Relaxed structures: P21/c La2SiO5(100) on Cmcm Ca3VN3(100)

2 cells of La2SiO5(100) on 2 of Ca3VN3(100), with [011] along [001]; the film is strained by +3.1% and −4.0% in the plane and +0.8% along its normal. The learned potential PET-MAD placed the film on the substrate, for up to three pairs of terminations. DFT then relaxed up to 6 Å on each side of the interface, with the rest of the substrate held and the rest of the film rigid, and the same atoms of each slab alone.

The strained slab of P21/c La2SiO5(100) alone (48 La, 120 O and 24 Si atoms), relaxed in r2SCAN+rVV10:
192
Lattice="10.0928 0 0 0 10.3174 0 0 0 38.4" pbc="T T F"
O 0.092 2.373 6.952
O 2.903 4.717 6.999
O 5.138 7.532 6.953
O 7.949 9.876 7
O 5.284 0.383 7.076
La 4.458 2.996 7.079
La 8.522 3.995 7.068
O 5.979 4.85 7.057
O 0.238 5.541 7.077
La 9.505 8.154 7.079
La 3.476 9.154 7.068
O 0.932 10.008 7.057
Si 0.984 1.229 7.641
Si 6.03 6.387 7.641
Si 6.811 0.474 7.667
O 2.632 1.489 7.673
O 7.041 2.129 7.679
Si 1.765 5.632 7.667
O 7.678 6.648 7.673
O 1.993 7.288 7.678
O 6.852 0.127 9.311
O 0.622 1.269 9.281
O 4.581 2.932 9.333
O 8.445 4.114 9.323
O 1.806 5.286 9.311
O 5.668 6.428 9.282
O 9.628 8.09 9.334
O 3.399 9.273 9.323
La 2.986 1.19 10.144
La 8.033 6.349 10.144
La 6.772 2.493 10.169
La 1.725 7.652 10.169
La 0.295 3.525 10.511
La 4.004 4.894 10.514
La 5.342 8.684 10.51
La 9.05 10.053 10.514
O 5.057 0.841 11.39
O 8.734 1.942 11.38
O 2.459 3.172 11.358
O 6.475 4.634 11.403
O 0.011 6 11.39
O 3.688 7.101 11.38
O 7.506 8.331 11.358
O 1.429 9.793 11.403
Si 5.208 0.44 12.972
O 0.081 3.954 12.96
O 4.424 4.607 12.956
Si 6.058 4.772 12.984
Si 0.161 5.599 12.972
O 5.127 9.113 12.96
O 9.47 9.765 12.956
Si 1.012 9.931 12.984
O 6.698 0.777 13.534
O 1.652 5.935 13.534
O 1.234 1.127 13.56
O 6.28 6.286 13.56
La 8.956 1.942 13.787
La 2.453 3.424 13.788
La 3.91 7.101 13.787
La 7.5 8.582 13.788
O 4.139 1.155 13.935
O 9.185 6.314 13.935
O 6.821 3.746 13.956
O 1.774 8.904 13.956
O 8.2 0.155 15.594
O 0.785 2.743 15.607
O 3.154 5.314 15.594
O 5.831 7.902 15.607
La 2.476 0.477 15.758
La 6.071 1.952 15.759
La 7.522 5.635 15.758
La 1.025 7.111 15.759
O 3.697 2.772 15.984
O 8.319 3.122 16.014
O 8.743 7.931 15.984
O 3.273 8.28 16.014
Si 9.811 3.457 16.574
Si 3.918 4.285 16.562
O 5.552 4.451 16.591
O 9.895 5.102 16.59
Si 4.765 8.616 16.574
Si 8.965 9.444 16.562
O 0.506 9.609 16.591
O 4.848 10.261 16.59
O 3.512 4.398 18.15
O 8.559 9.557 18.15
O 2.486 0.692 18.187
O 6.263 1.972 18.17
O 9.946 3.076 18.166
O 7.532 5.851 18.187
O 1.217 7.131 18.17
O 4.899 8.235 18.166
La 5.929 4.203 19.043
La 0.883 9.362 19.043
La 4.672 0.338 19.058
La 9.718 5.496 19.058
La 8.219 1.38 19.356
La 1.917 2.673 19.367
La 3.173 6.539 19.356
La 6.964 7.832 19.367
O 0.313 1.031 20.222
O 7.993 3.801 20.246
O 1.583 4.905 20.246
O 5.36 6.189 20.222
O 2.946 8.96 20.246
O 6.63 10.064 20.246
O 4.333 2.478 20.262
O 9.38 7.637 20.262
O 8.042 1.775 21.825
O 2.292 2.427 21.821
Si 3.926 2.593 21.849
Si 8.122 3.42 21.837
O 2.996 6.934 21.825
O 7.338 7.586 21.821
Si 8.973 7.752 21.849
Si 3.076 8.579 21.837
O 9.613 3.756 22.399
O 4.148 4.106 22.425
O 4.566 8.915 22.399
O 9.195 9.265 22.425
La 0.322 1.244 22.653
La 1.778 4.922 22.652
La 5.368 6.403 22.653
La 6.825 10.08 22.652
O 4.689 1.567 22.821
O 7.053 4.135 22.8
O 9.736 6.725 22.821
O 2.007 9.293 22.8
O 8.745 0.564 24.471
O 1.022 3.135 24.459
O 3.699 5.723 24.471
O 6.069 8.293 24.459
La 5.39 3.456 24.623
La 8.986 4.932 24.624
La 0.344 8.615 24.623
La 3.939 10.09 24.624
O 1.565 0.593 24.849
O 6.611 5.752 24.849
O 6.188 0.942 24.879
O 1.141 6.101 24.879
Si 7.679 1.278 25.439
Si 1.787 2.106 25.427
Si 2.633 6.437 25.439
Si 6.833 7.264 25.427
O 3.421 2.272 25.456
O 7.763 2.923 25.455
O 8.467 7.43 25.456
O 2.716 8.082 25.455
O 7.837 0.873 27.012
O 1.366 2.247 26.999
O 5.39 3.702 27.041
O 9.202 4.935 27.023
O 2.791 6.032 27.012
O 6.412 7.406 26.999
O 0.344 8.861 27.041
O 4.155 10.093 27.023
La 3.852 1.979 27.9
La 7.547 3.361 27.908
La 8.899 7.137 27.9
La 2.501 8.52 27.908
La 1.074 4.381 28.232
La 6.12 9.54 28.232
La 9.906 0.526 28.254
La 4.86 5.684 28.254
O 2.171 0.45 29.11
O 6.042 1.582 29.085
O 9.487 2.759 29.101
O 3.264 3.935 29.09
O 7.217 5.609 29.11
O 0.996 6.741 29.085
O 4.441 7.917 29.101
O 8.311 9.094 29.09
O 0.164 0.233 30.72
Si 6.085 1.234 30.73
O 0.806 4.744 30.718
O 5.21 5.392 30.72
Si 1.039 6.393 30.73
O 5.852 9.903 30.718
Si 1.807 0.494 30.75
Si 6.854 5.652 30.75
O 7.611 1.331 31.31
O 1.869 2.029 31.326
La 3.387 3.884 31.348
O 2.565 6.49 31.31
O 6.916 7.188 31.326
La 8.433 9.043 31.348
O 4.947 2.148 31.389
La 9.421 2.873 31.358
O 7.738 4.5 31.425
O 9.993 7.307 31.389
La 4.375 8.032 31.358
O 2.692 9.659 31.425
